Relaxed structures from a DFT study of these cases:
- a single Mo adatom on Si(111), with one CH3 on each top Si atom
- a 2-atom Mo cluster on Si(111), with one CH3 on each top Si atom
- a 3-atom Mo cluster on Si(111), with one CH3 on each top Si atom
- a 4-atom Mo cluster on Si(111), with one CH3 on each top Si atom
- a 5-atom Mo cluster on Si(111), with one CH3 on each top Si atom
- a 6-atom Mo cluster on Si(111), with one CH3 on each top Si atom

They can include metastable forms and reference structures, such as a clean host or a free molecule. Learned potentials proposed many of the starting structures, and made any amorphous part.

A slab (C9H36Mo4Si54), relaxed in r2SCAN+rVV10 with the first 27 atoms held:
103
Lattice="11.531 0 0 -5.7655 9.9861 0 0 0 29.4" pbc="T T F"
H 1.919 1.111 2
H 5.762 1.111 2
H 9.606 1.111 2
H -0.003 4.44 2
H 3.841 4.44 2
H 7.684 4.44 2
H -1.925 7.769 2
H 1.919 7.769 2
H 5.762 7.769 2
Si 1.919 1.111 3.496
Si 5.762 1.111 3.496
Si 9.606 1.111 3.496
Si -0.003 4.44 3.496
Si 3.841 4.44 3.496
Si 7.684 4.44 3.496
Si -1.925 7.769 3.496
Si 1.919 7.769 3.496
Si 5.762 7.769 3.496
Si 3.841 0.002 4.28
Si 7.684 0.002 4.28
Si 11.528 0.002 4.28
Si 1.919 3.33 4.28
Si 5.762 3.33 4.28
Si 9.606 3.33 4.28
Si -0.003 6.659 4.28
Si 3.841 6.659 4.28
Si 7.684 6.659 4.28
Si 3.833 0.004 6.631
Si 7.679 0.004 6.637
Si 11.526 0.003 6.633
Si 1.913 3.339 6.624
Si 5.764 3.33 6.639
Si 9.594 3.322 6.637
Si -3.844 6.66 6.633
Si 0 6.655 6.624
Si 3.844 6.664 6.631
Si -0.005 2.227 7.415
Si 3.828 2.231 7.409
Si -1.92 5.547 7.412
Si 1.922 5.557 7.423
Si 5.762 5.554 7.424
Si -3.853 8.88 7.429
Si -0.013 8.872 7.408
Si 3.834 8.884 7.428
Si 7.674 2.215 7.465
Si 0.001 2.239 9.764
Si 3.803 2.245 9.753
Si 7.667 2.217 9.843
Si -1.917 5.552 9.758
Si 1.922 5.564 9.775
Si 5.751 5.564 9.775
Si -3.855 8.884 9.783
Si -0.02 8.858 9.754
Si 3.835 8.884 9.782
Si 5.692 1.092 10.521
Si 7.682 4.468 10.549
Si 1.905 1.118 10.58
Si 9.628 1.121 10.573
Si 0.005 4.453 10.578
Si 3.838 4.455 10.584
Si -1.942 7.759 10.575
Si 1.906 7.783 10.58
Si 5.752 7.779 10.587
C 5.458 0.938 12.411
C 7.802 4.507 12.443
C 1.922 1.118 12.489
C 9.786 1.081 12.477
C 0.113 4.44 12.479
C 3.88 4.492 12.482
C -1.965 7.676 12.479
C 1.863 7.786 12.483
C 5.722 7.785 12.493
H 4.435 0.641 12.638
H 6.169 0.164 12.746
H 8.772 4.052 12.701
H 10.492 0.316 12.798
H 0.768 3.632 12.81
H 0.535 5.376 12.848
H 4.142 5.493 12.831
H -1.411 6.806 12.837
H -2.989 7.589 12.845
H 0.847 7.614 12.845
H 2.376 0.203 12.875
H 8.808 0.783 12.941
H 0.915 1.179 12.9
H 5.675 1.941 12.86
H 2.492 1.962 12.882
H 10.174 2.043 12.854
H 4.623 3.806 12.896
H 6.985 3.958 12.932
H 2.913 4.233 12.915
H 7.832 5.513 12.858
H 6.216 6.904 12.904
H 2.499 7.001 12.896
H 4.697 7.794 12.868
H -1.527 8.561 12.94
H 2.202 8.74 12.898
H 6.228 8.666 12.892
H -0.847 4.301 12.98
Mo 8.362 2.368 14.276
Mo 6.518 1.286 14.656
Mo 6.285 2.751 16.355
Mo 8.433 2.63 16.514

A slab (C9H36Mo4Si54), relaxed in r2SCAN+rVV10 with the first 27 atoms held:
103
Lattice="11.531 0 0 -5.7655 9.9861 0 0 0 29.4" pbc="T T F"
H 1.919 1.111 2
H 5.762 1.111 2
H 9.606 1.111 2
H -0.003 4.44 2
H 3.841 4.44 2
H 7.684 4.44 2
H -1.925 7.769 2
H 1.919 7.769 2
H 5.762 7.769 2
Si 1.919 1.111 3.496
Si 5.762 1.111 3.496
Si 9.606 1.111 3.496
Si -0.003 4.44 3.496
Si 3.841 4.44 3.496
Si 7.684 4.44 3.496
Si -1.925 7.769 3.496
Si 1.919 7.769 3.496
Si 5.762 7.769 3.496
Si 3.841 0.002 4.28
Si 7.684 0.002 4.28
Si 11.528 0.002 4.28
Si 1.919 3.33 4.28
Si 5.762 3.33 4.28
Si 9.606 3.33 4.28
Si -0.003 6.659 4.28
Si 3.841 6.659 4.28
Si 7.684 6.659 4.28
Si 3.838 0.002 6.633
Si 7.679 0.001 6.631
Si 11.527 0.001 6.632
Si 1.916 3.33 6.632
Si 5.756 3.332 6.631
Si 9.603 3.33 6.633
Si -3.846 6.662 6.633
Si -0.004 6.661 6.632
Si 3.84 6.664 6.624
Si -0.008 2.221 7.422
Si 3.835 2.222 7.428
Si 7.676 2.222 7.418
Si -1.927 5.55 7.426
Si 1.921 5.554 7.412
Si 5.756 5.556 7.413
Si -3.85 8.881 7.43
Si -0.009 8.879 7.428
Si 3.835 8.881 7.42
Si -0.01 2.218 9.774
Si 3.835 2.223 9.782
Si 7.671 2.21 9.768
Si -1.928 5.556 9.782
Si 1.928 5.561 9.758
Si 5.747 5.562 9.762
Si -3.849 8.882 9.785
Si -0.01 8.879 9.782
Si 3.833 8.879 9.771
Si 0.009 4.447 10.538
Si 7.663 4.439 10.527
Si 1.91 1.117 10.581
Si 5.751 1.111 10.585
Si 9.592 1.111 10.564
Si 3.836 4.444 10.574
Si -1.932 7.771 10.589
Si 1.911 7.772 10.576
Si 5.753 7.778 10.574
C 0.119 4.455 12.446
C 7.614 4.486 12.44
C 1.898 1.124 12.491
C 5.749 1.098 12.49
C 9.55 1.112 12.463
C 3.859 4.449 12.48
C -1.944 7.754 12.495
C 1.905 7.757 12.48
C 5.725 7.795 12.48
H 0.769 3.62 12.742
H 7.944 5.487 12.745
H 8.542 0.936 12.842
H 8.31 3.723 12.844
H 6.604 4.3 12.813
H 0.552 5.38 12.823
H 2.465 0.282 12.893
H 6.323 0.253 12.872
H 10.207 0.352 12.889
H 4.732 1.011 12.877
H 0.877 1.052 12.876
H 2.347 2.04 12.881
H 6.189 2.007 12.906
H 9.86 2.087 12.863
H 4.459 3.622 12.865
H -0.906 4.348 12.885
H 2.856 4.352 12.896
H 4.285 5.379 12.862
H -1.376 6.911 12.897
H 2.513 6.939 12.87
H 6.331 6.99 12.897
H 0.892 7.635 12.87
H -2.964 7.678 12.878
H 4.708 7.678 12.857
H -1.51 8.67 12.9
H 2.306 8.69 12.88
H 6.116 8.739 12.864
Mo -0.575 3.394 14.815
Mo 8.496 4.481 14.964
Mo 8.787 2.821 16.212
Mo -0.898 4.657 16.457

A slab (C9H36Mo4Si54), relaxed in r2SCAN+rVV10 with the first 27 atoms held:
103
Lattice="11.531 0 0 -5.7655 9.9861 0 0 0 29.4" pbc="T T F"
H 1.919 1.111 2
H 5.762 1.111 2
H 9.606 1.111 2
H -0.003 4.44 2
H 3.841 4.44 2
H 7.684 4.44 2
H -1.925 7.769 2
H 1.919 7.769 2
H 5.762 7.769 2
Si 1.919 1.111 3.496
Si 5.762 1.111 3.496
Si 9.606 1.111 3.496
Si -0.003 4.44 3.496
Si 3.841 4.44 3.496
Si 7.684 4.44 3.496
Si -1.925 7.769 3.496
Si 1.919 7.769 3.496
Si 5.762 7.769 3.496
Si 3.841 0.002 4.28
Si 7.684 0.002 4.28
Si 11.528 0.002 4.28
Si 1.919 3.33 4.28
Si 5.762 3.33 4.28
Si 9.606 3.33 4.28
Si -0.003 6.659 4.28
Si 3.841 6.659 4.28
Si 7.684 6.659 4.28
Si 3.841 -0.001 6.631
Si 7.684 0.002 6.63
Si 11.528 0.004 6.627
Si 1.918 3.329 6.624
Si 5.761 3.331 6.628
Si 9.606 3.33 6.627
Si -0.004 6.66 6.631
Si 3.842 6.659 6.628
Si 7.684 6.659 6.629
Si -0.002 2.223 7.41
Si 3.838 2.22 7.408
Si 7.682 2.222 7.412
Si -1.925 5.547 7.411
Si 1.92 5.548 7.406
Si 5.763 5.55 7.415
Si -3.85 8.879 7.411
Si -0.001 8.879 7.423
Si 3.841 8.879 7.411
Si -0.001 2.224 9.759
Si 3.832 2.221 9.757
Si 7.687 2.225 9.761
Si -1.926 5.546 9.76
Si 1.918 5.538 9.755
Si 5.765 5.551 9.766
Si -3.851 8.879 9.759
Si -0.008 8.873 9.78
Si 3.847 8.882 9.76
Si 5.758 1.119 10.538
Si 9.61 1.116 10.544
Si -1.937 7.762 10.548
Si 1.929 7.758 10.532
Si 1.915 1.108 10.557
Si -0.005 4.441 10.557
Si 3.843 4.438 10.55
Si 7.684 4.44 10.561
Si 5.762 7.769 10.56
C 9.617 1.144 12.442
C -1.96 7.756 12.448
C 1.905 1.104 12.462
C 5.716 1.171 12.457
C 3.845 4.427 12.46
C 7.689 4.441 12.467
C 0.009 4.454 12.463
C 1.971 7.711 12.451
C 5.752 7.768 12.467
H 1.271 0.303 12.845
H 5.093 0.347 12.83
H 10.621 0.984 12.84
H 5.295 2.125 12.783
H 9.258 2.104 12.82
H 3.25 3.599 12.848
H 1.023 4.322 12.845
H 4.861 4.328 12.847
H -2.563 6.932 12.835
H 1.33 6.902 12.813
H 3.001 7.561 12.785
H -2.373 8.686 12.843
H 1.603 8.673 12.844
H 8.97 0.372 12.872
H 2.907 0.952 12.868
H 6.737 1.068 12.855
H 1.522 2.048 12.854
H -0.605 3.648 12.867
H 7.117 3.601 12.867
H 8.705 4.362 12.858
H -0.378 5.397 12.857
H 3.428 5.354 12.857
H 7.252 5.362 12.859
H 5.182 6.919 12.852
H -0.955 7.653 12.868
H 6.765 7.694 12.866
H 5.3 8.679 12.864
Mo 6.018 0.619 15.207
Mo 1.657 8.235 15.211
Mo -0.51 8.552 15.737
Mo 8.174 0.296 15.772

A slab (C9H36Mo4Si54), relaxed in r2SCAN+rVV10 with the first 27 atoms held:
103
Lattice="11.531 0 0 -5.7655 9.9861 0 0 0 29.4" pbc="T T F"
H 1.919 1.111 2
H 5.762 1.111 2
H 9.606 1.111 2
H -0.003 4.44 2
H 3.841 4.44 2
H 7.684 4.44 2
H -1.925 7.769 2
H 1.919 7.769 2
H 5.762 7.769 2
Si 1.919 1.111 3.496
Si 5.762 1.111 3.496
Si 9.606 1.111 3.496
Si -0.003 4.44 3.496
Si 3.841 4.44 3.496
Si 7.684 4.44 3.496
Si -1.925 7.769 3.496
Si 1.919 7.769 3.496
Si 5.762 7.769 3.496
Si 3.841 0.002 4.28
Si 7.684 0.002 4.28
Si 11.528 0.002 4.28
Si 1.919 3.33 4.28
Si 5.762 3.33 4.28
Si 9.606 3.33 4.28
Si -0.003 6.659 4.28
Si 3.841 6.659 4.28
Si 7.684 6.659 4.28
Si 3.842 -0.001 6.626
Si 7.685 0.001 6.626
Si 11.527 0.002 6.628
Si 1.92 3.329 6.627
Si 5.763 3.33 6.625
Si 9.608 3.329 6.628
Si -0.001 6.659 6.626
Si 3.843 6.657 6.625
Si 7.684 6.658 6.622
Si 0.001 2.22 7.416
Si 3.843 2.218 7.406
Si 7.684 2.22 7.406
Si 1.921 5.548 7.406
Si 5.766 5.548 7.407
Si -1.925 5.55 7.402
Si -3.846 8.876 7.403
Si -0.001 8.877 7.41
Si 3.841 8.874 7.406
Si -1.933 5.553 9.748
Si -0.006 2.217 9.771
Si 3.85 2.221 9.753
Si 7.683 2.22 9.752
Si 5.767 5.548 9.754
Si 1.928 5.551 9.753
Si -3.848 8.868 9.75
Si 0.002 8.877 9.759
Si 3.841 8.872 9.752
Si 1.929 1.103 10.525
Si 9.599 1.103 10.537
Si 3.849 4.438 10.54
Si 7.687 4.436 10.549
Si -0.004 4.451 10.522
Si -1.921 7.77 10.543
Si 5.762 7.765 10.548
Si 5.768 1.109 10.552
Si 1.923 7.766 10.553
C 1.959 1.049 12.444
C 9.58 1.083 12.438
C 3.869 4.428 12.439
C -0.027 4.501 12.44
C 5.772 1.112 12.458
C 7.701 4.441 12.454
C -1.932 7.777 12.452
C 1.914 7.753 12.459
C 5.751 7.758 12.453
H 2.581 0.212 12.773
H 6.349 0.272 12.849
H 10.178 0.258 12.832
H 0.936 0.919 12.822
H 8.565 0.974 12.824
H 2.378 1.988 12.834
H 6.215 2.03 12.848
H 4.507 3.63 12.821
H 0.624 3.705 12.832
H -1.048 4.345 12.798
H 4.243 5.373 12.838
H 8.097 5.383 12.838
H 0.35 5.468 12.783
H 6.377 6.955 12.847
H 4.74 7.61 12.836
H -2.949 7.696 12.84
H 0.894 7.697 12.843
H -1.492 8.698 12.84
H 4.759 1.039 12.859
H 9.997 2.005 12.859
H 8.318 3.631 12.851
H 2.872 4.269 12.864
H 6.693 4.318 12.856
H -1.355 6.941 12.851
H 2.466 6.898 12.855
H 2.369 8.66 12.861
H 6.119 8.703 12.859
Mo 1.614 1.557 15.197
Mo 0.232 3.938 15.231
Mo -0.549 1.858 15.685
Mo 2.372 3.611 15.798

A slab (C9H36Mo4Si54), relaxed in r2SCAN+rVV10 with the first 27 atoms held:
103
Lattice="11.531 0 0 -5.7655 9.9861 0 0 0 29.4" pbc="T T F"
H 1.919 1.111 2
H 5.762 1.111 2
H 9.606 1.111 2
H -0.003 4.44 2
H 3.841 4.44 2
H 7.684 4.44 2
H -1.925 7.769 2
H 1.919 7.769 2
H 5.762 7.769 2
Si 1.919 1.111 3.496
Si 5.762 1.111 3.496
Si 9.606 1.111 3.496
Si -0.003 4.44 3.496
Si 3.841 4.44 3.496
Si 7.684 4.44 3.496
Si -1.925 7.769 3.496
Si 1.919 7.769 3.496
Si 5.762 7.769 3.496
Si 3.841 0.002 4.28
Si 7.684 0.002 4.28
Si 11.528 0.002 4.28
Si 1.919 3.33 4.28
Si 5.762 3.33 4.28
Si 9.606 3.33 4.28
Si -0.003 6.659 4.28
Si 3.841 6.659 4.28
Si 7.684 6.659 4.28
Si 3.842 0.001 6.627
Si 7.685 0.001 6.63
Si 11.528 0.002 6.631
Si -1.924 3.332 6.627
Si 1.922 3.331 6.627
Si 5.757 3.329 6.621
Si -0.003 6.659 6.628
Si 3.838 6.663 6.63
Si 7.684 6.658 6.628
Si 0.001 2.223 7.408
Si 3.84 2.218 7.414
Si 7.679 2.224 7.397
Si 1.918 5.549 7.413
Si 5.759 5.546 7.401
Si -1.925 5.55 7.413
Si -3.845 8.878 7.409
Si -0.002 8.877 7.414
Si 3.841 8.88 7.425
Si 7.666 2.23 9.74
Si 5.758 5.534 9.746
Si 0.009 2.232 9.755
Si 3.838 2.218 9.764
Si -1.923 5.55 9.762
Si 1.92 5.553 9.762
Si -3.835 8.882 9.758
Si 0 8.877 9.763
Si 3.837 8.881 9.783
Si 9.598 1.142 10.503
Si 7.684 4.442 10.548
Si 5.775 7.753 10.514
Si 1.918 1.109 10.561
Si 5.761 1.109 10.554
Si -0.002 4.445 10.557
Si 3.836 4.436 10.554
Si -1.92 7.767 10.557
Si 1.914 7.766 10.567
C 9.587 1.231 12.411
C 5.81 7.666 12.428
C 1.946 1.093 12.462
C 5.79 1.112 12.46
C -0.009 4.44 12.464
C 3.828 4.417 12.459
C 7.666 4.448 12.455
C 1.899 7.74 12.469
C -1.914 7.766 12.463
H 9.924 2.215 12.746
H 2.621 0.318 12.83
H 6.407 0.298 12.845
H 10.299 0.433 12.751
H 8.575 1.034 12.786
H 6.191 2.051 12.846
H 4.446 3.604 12.845
H 2.815 4.275 12.839
H 6.647 4.366 12.839
H 8.102 5.369 12.848
H 6.431 6.832 12.76
H 4.77 7.526 12.778
H 6.209 8.624 12.815
H 0.961 0.887 12.895
H 4.785 0.988 12.867
H 2.291 2.048 12.861
H 0.549 3.589 12.86
H 8.241 3.614 12.86
H -1.028 4.381 12.851
H 0.443 5.351 12.86
H 4.207 5.352 12.876
H -1.318 6.938 12.85
H 2.462 6.888 12.857
H -2.925 7.667 12.864
H 0.881 7.667 12.855
H 2.359 8.636 12.899
H -1.492 8.693 12.855
Mo 9.933 0.315 14.816
Mo 5.187 8.477 14.819
Mo 3.602 8.755 16.935
Mo 5.36 9.811 17.146

A slab (C9H36Mo4Si54), relaxed in r2SCAN+rVV10 with the first 27 atoms held:
103
Lattice="11.531 0 0 -5.7655 9.9861 0 0 0 29.4" pbc="T T F"
H 1.919 1.111 2
H 5.762 1.111 2
H 9.606 1.111 2
H -0.003 4.44 2
H 3.841 4.44 2
H 7.684 4.44 2
H -1.925 7.769 2
H 1.919 7.769 2
H 5.762 7.769 2
Si 1.919 1.111 3.496
Si 5.762 1.111 3.496
Si 9.606 1.111 3.496
Si -0.003 4.44 3.496
Si 3.841 4.44 3.496
Si 7.684 4.44 3.496
Si -1.925 7.769 3.496
Si 1.919 7.769 3.496
Si 5.762 7.769 3.496
Si 3.841 0.002 4.28
Si 7.684 0.002 4.28
Si 11.528 0.002 4.28
Si 1.919 3.33 4.28
Si 5.762 3.33 4.28
Si 9.606 3.33 4.28
Si -0.003 6.659 4.28
Si 3.841 6.659 4.28
Si 7.684 6.659 4.28
Si 3.839 0 6.627
Si 11.528 0.001 6.629
Si 1.918 3.331 6.628
Si 5.762 3.33 6.631
Si 9.607 3.328 6.628
Si -0.002 6.665 6.621
Si 3.845 6.659 6.63
Si 7.683 6.659 6.63
Si 1.918 9.984 6.627
Si -0.003 2.22 7.412
Si 3.839 2.219 7.409
Si 7.684 2.216 7.407
Si 5.764 5.548 7.426
Si -1.92 5.552 7.397
Si 1.917 5.554 7.401
Si -3.848 8.877 7.414
Si -0.005 8.88 7.414
Si 3.84 8.878 7.413
Si -1.908 5.561 9.741
Si 1.908 5.561 9.746
Si -0.003 2.219 9.762
Si 3.838 2.207 9.758
Si 7.687 2.205 9.755
Si 5.767 5.551 9.785
Si -3.85 8.875 9.763
Si -0.005 8.882 9.765
Si 3.842 8.875 9.762
Si -0.001 4.439 10.548
Si 3.821 4.435 10.511
Si 7.715 4.431 10.504
Si 1.915 1.107 10.557
Si 5.761 1.113 10.562
Si 9.61 1.107 10.556
Si -1.927 7.77 10.556
Si 1.917 7.775 10.555
Si 5.761 7.774 10.568
C 7.798 4.393 12.412
C 3.724 4.456 12.424
C 1.913 1.102 12.463
C 5.732 1.102 12.463
C 9.611 1.115 12.463
C 0.013 4.45 12.456
C -1.939 7.743 12.461
C 1.899 7.797 12.46
C 5.749 7.807 12.469
H 8.466 3.596 12.748
H 4.723 0.905 12.83
H 10.078 2.023 12.85
H 0.587 3.607 12.847
H 4.392 3.66 12.816
H 6.747 4.192 12.752
H 2.697 4.295 12.755
H 0.456 5.369 12.841
H 4.078 5.446 12.762
H 8.151 5.361 12.789
H -1.323 6.927 12.845
H -2.951 7.61 12.849
H 0.885 7.671 12.843
H 2.282 8.747 12.837
H 6.192 8.729 12.848
H 2.498 0.267 12.853
H 6.387 0.326 12.864
H 10.166 0.263 12.858
H 0.897 1.007 12.851
H 8.594 1.066 12.86
H 2.34 2.022 12.864
H 6.046 2.058 12.894
H -0.998 4.375 12.86
H 2.518 7.004 12.884
H 6.3 6.965 12.902
H 4.731 7.743 12.862
H -1.546 8.675 12.87
Mo 4.734 4.595 14.809
Mo 6.825 4.616 14.806
Mo 5.792 6.079 16.761
Mo 5.753 4.07 17.224

A slab (C9H36Mo4Si54), relaxed in r2SCAN+rVV10 with the first 27 atoms held:
103
Lattice="11.531 0 0 -5.7655 9.9861 0 0 0 29.4" pbc="T T F"
H 1.919 1.111 2
H 5.762 1.111 2
H 9.606 1.111 2
H -0.003 4.44 2
H 3.841 4.44 2
H 7.684 4.44 2
H -1.925 7.769 2
H 1.919 7.769 2
H 5.762 7.769 2
Si 1.919 1.111 3.496
Si 5.762 1.111 3.496
Si 9.606 1.111 3.496
Si -0.003 4.44 3.496
Si 3.841 4.44 3.496
Si 7.684 4.44 3.496
Si -1.925 7.769 3.496
Si 1.919 7.769 3.496
Si 5.762 7.769 3.496
Si 3.841 0.002 4.28
Si 7.684 0.002 4.28
Si 11.528 0.002 4.28
Si 1.919 3.33 4.28
Si 5.762 3.33 4.28
Si 9.606 3.33 4.28
Si -0.003 6.659 4.28
Si 3.841 6.659 4.28
Si 7.684 6.659 4.28
Si 7.676 0.022 6.644
Si 11.528 0.001 6.628
Si 1.922 3.333 6.624
Si 5.763 3.335 6.631
Si 9.593 3.32 6.632
Si -3.837 6.646 6.625
Si -0.005 6.647 6.619
Si 3.857 6.672 6.627
Si -1.933 9.98 6.624
Si -0.002 2.222 7.398
Si 3.841 2.213 7.397
Si -1.918 5.532 7.413
Si 1.933 5.561 7.384
Si 5.771 5.552 7.419
Si -3.853 8.864 7.408
Si -0.01 8.866 7.39
Si 3.833 8.893 7.419
Si 7.667 2.239 7.475
Si 0.003 2.229 9.743
Si 3.829 2.209 9.743
Si 1.93 5.561 9.722
Si -0.014 8.852 9.733
Si -1.971 5.488 9.76
Si 5.808 5.53 9.765
Si -3.858 8.859 9.759
Si 3.837 8.898 9.776
Si 7.652 2.295 9.859
Si 1.912 1.094 10.536
Si 5.736 1.073 10.535
Si 9.599 1.15 10.531
Si 3.852 4.444 10.486
Si 0.023 4.454 10.512
Si -1.935 7.714 10.5
Si 1.913 7.775 10.536
Si 5.743 7.751 10.548
Si 7.665 4.482 10.821
C 5.607 0.862 12.446
C 1.933 1.028 12.444
C 0.24 4.438 12.405
C 3.901 4.416 12.397
C -2.042 7.505 12.41
C 1.85 7.837 12.441
C 9.64 1.283 12.453
C 5.692 7.745 12.457
H 8.608 1.646 12.746
H -1.075 1.963 12.729
H 0.916 3.639 12.713
H -1.485 6.605 12.714
H -3.109 7.404 12.661
H -0.322 9.801 12.702
H 2.634 0.263 12.788
H 0.946 0.771 12.833
H 3.92 3.391 12.804
H 4.776 4.977 12.778
H 0.638 5.383 12.779
H 0.854 7.582 12.809
H 4.666 7.627 12.813
H 2.085 8.844 12.795
H 4.764 1.398 12.911
H 2.229 1.978 12.891
H -0.744 4.291 12.891
H 3.032 4.874 12.872
H 6.263 6.901 12.87
H 2.562 7.147 12.897
H 6.094 8.666 12.882
H 9.794 0.339 12.978
H 6.554 1.113 12.977
H -1.671 8.327 13.023
Mo 6.229 3.258 13.238
Mo 8.164 5.093 13.25
Mo 8.916 3.271 13.995
H -2.478 5.903 15.121
Mo 6.671 3.923 15.158
C -2.236 4.862 15.501
H -1.139 4.879 15.598
H -2.641 4.871 16.519

A slab (C9H36Mo4Si54), relaxed in PBEsol with the first 27 atoms held:
103
Lattice="11.531 0 0 -5.7655 9.9861 0 0 0 29.4" pbc="T T F"
H 1.919 1.111 2
H 5.762 1.111 2
H 9.606 1.111 2
H -0.003 4.44 2
H 3.841 4.44 2
H 7.684 4.44 2
H -1.925 7.769 2
H 1.919 7.769 2
H 5.762 7.769 2
Si 1.919 1.111 3.496
Si 5.762 1.111 3.496
Si 9.606 1.111 3.496
Si -0.003 4.44 3.496
Si 3.841 4.44 3.496
Si 7.684 4.44 3.496
Si -1.925 7.769 3.496
Si 1.919 7.769 3.496
Si 5.762 7.769 3.496
Si 3.841 0.002 4.28
Si 7.684 0.002 4.28
Si 11.528 0.002 4.28
Si 1.919 3.33 4.28
Si 5.762 3.33 4.28
Si 9.606 3.33 4.28
Si -0.003 6.659 4.28
Si 3.841 6.659 4.28
Si 7.684 6.659 4.28
Si -0.001 0.004 6.624
Si 7.683 0.002 6.628
Si 1.914 3.328 6.619
Si 5.762 3.33 6.625
Si 9.606 3.332 6.625
Si -3.846 6.659 6.625
Si -0.003 6.661 6.627
Si 3.843 6.661 6.625
Si -1.924 9.984 6.627
Si -0.005 2.222 7.408
Si 3.836 2.22 7.395
Si 7.684 2.222 7.406
Si 1.92 5.546 7.393
Si 5.763 5.549 7.405
Si -1.924 5.55 7.408
Si -3.848 8.878 7.406
Si -0.002 8.879 7.42
Si 3.843 8.882 7.405
Si 3.83 2.22 9.739
Si 1.919 5.534 9.735
Si -0.007 2.218 9.756
Si 7.689 2.223 9.752
Si -1.924 5.549 9.756
Si 5.766 5.55 9.751
Si -3.845 8.876 9.753
Si -0.007 8.873 9.774
Si 3.849 8.882 9.752
Si 1.915 1.107 10.543
Si 5.756 1.123 10.517
Si -0.003 4.439 10.543
Si 3.845 4.437 10.531
Si 7.685 4.44 10.547
Si 1.931 7.753 10.506
Si 5.765 7.767 10.546
Si 9.604 1.111 10.554
Si -1.932 7.763 10.559
C 1.902 1.103 12.448
C 5.705 1.187 12.436
C 3.847 4.427 12.44
C 0.019 4.46 12.448
C 1.985 7.699 12.425
C 9.623 1.161 12.456
C 7.689 4.448 12.454
C -1.979 7.762 12.464
C 5.755 7.761 12.453
H 3.023 7.501 12.746
H 1.222 0.324 12.827
H 5.094 0.342 12.82
H 10.637 0.963 12.837
H 6.737 1.105 12.845
H 1.555 2.073 12.84
H 5.257 2.145 12.75
H 9.317 2.159 12.809
H 3.227 3.604 12.831
H 1.037 4.282 12.829
H 4.87 4.306 12.829
H 8.715 4.348 12.843
H -0.326 5.429 12.844
H 3.446 5.372 12.838
H 7.271 5.39 12.841
H -2.578 6.915 12.832
H 1.304 6.909 12.789
H 5.174 6.908 12.838
H -2.433 8.693 12.84
H 1.662 8.688 12.824
H 8.938 0.427 12.926
H 2.903 0.903 12.863
H 7.094 3.616 12.862
H -0.636 3.675 12.859
H -0.971 7.691 12.918
H 6.779 7.677 12.85
H 5.306 8.683 12.855
Mo 5.973 0.654 15.118
Mo 1.702 8.088 15.118
Mo -0.333 8.61 15.775
Mo 7.979 0.116 15.854

A slab (C9H36Mo4Si54), relaxed in rev-vdW-DF2 with the first 27 atoms held:
103
Lattice="11.531 0 0 -5.7655 9.9861 0 0 0 29.4" pbc="T T F"
H 1.919 1.111 2
H 5.762 1.111 2
H 9.606 1.111 2
H -0.003 4.44 2
H 3.841 4.44 2
H 7.684 4.44 2
H -1.925 7.769 2
H 1.919 7.769 2
H 5.762 7.769 2
Si 1.919 1.111 3.496
Si 5.762 1.111 3.496
Si 9.606 1.111 3.496
Si -0.003 4.44 3.496
Si 3.841 4.44 3.496
Si 7.684 4.44 3.496
Si -1.925 7.769 3.496
Si 1.919 7.769 3.496
Si 5.762 7.769 3.496
Si 3.841 0.002 4.28
Si 7.684 0.002 4.28
Si 11.528 0.002 4.28
Si 1.919 3.33 4.28
Si 5.762 3.33 4.28
Si 9.606 3.33 4.28
Si -0.003 6.659 4.28
Si 3.841 6.659 4.28
Si 7.684 6.659 4.28
Si 7.683 0.001 6.638
Si 11.528 0.003 6.635
Si 1.918 3.326 6.632
Si 5.761 3.329 6.637
Si 9.604 3.328 6.636
Si -0.004 6.658 6.638
Si 3.842 6.658 6.636
Si 7.684 6.658 6.636
Si -1.924 9.984 6.637
Si -0.003 2.223 7.429
Si 3.839 2.218 7.426
Si 7.682 2.22 7.431
Si -1.926 5.546 7.427
Si 1.92 5.543 7.419
Si 5.763 5.548 7.43
Si -3.85 8.878 7.426
Si -0.002 8.877 7.437
Si 3.842 8.879 7.426
Si -0.003 2.223 9.787
Si 3.833 2.217 9.783
Si 7.685 2.222 9.79
Si -1.929 5.547 9.783
Si 1.92 5.537 9.772
Si 5.764 5.549 9.787
Si -3.85 8.878 9.78
Si -0.007 8.871 9.799
Si 3.849 8.881 9.78
Si 1.913 1.107 10.585
Si 5.757 1.112 10.574
Si 9.608 1.113 10.578
Si -0.006 4.445 10.583
Si 3.843 4.436 10.577
Si 7.683 4.439 10.589
Si -1.936 7.762 10.578
Si 1.93 7.756 10.55
Si 5.763 7.767 10.587
C 1.908 1.098 12.5
C 5.718 1.141 12.504
C 9.611 1.128 12.489
C 3.847 4.425 12.496
C 7.682 4.439 12.506
C 0.01 4.455 12.5
C 1.974 7.697 12.476
C -1.958 7.755 12.489
C 5.757 7.766 12.504
H 1.337 6.871 12.831
H 3.013 7.548 12.807
H 1.253 0.303 12.885
H 5.099 0.304 12.874
H 8.946 0.358 12.916
H 2.915 0.923 12.904
H 10.621 0.946 12.886
H 6.744 1.037 12.906
H 1.542 2.055 12.9
H 5.29 2.093 12.852
H 9.268 2.099 12.875
H 3.222 3.61 12.887
H 7.092 3.6 12.903
H -0.637 3.664 12.905
H 1.026 4.286 12.885
H 4.867 4.291 12.883
H 8.703 4.344 12.902
H -0.348 5.417 12.897
H 3.459 5.372 12.898
H 7.254 5.372 12.9
H -2.566 6.924 12.875
H 5.175 6.918 12.894
H -0.947 7.653 12.917
H 6.778 7.681 12.902
H -2.379 8.691 12.887
H 1.599 8.657 12.884
H 5.314 8.69 12.904
Mo 1.692 8.169 15.274
Mo 6.033 0.535 15.374
Mo 8.189 0.214 15.89
Mo -0.454 8.45 15.85
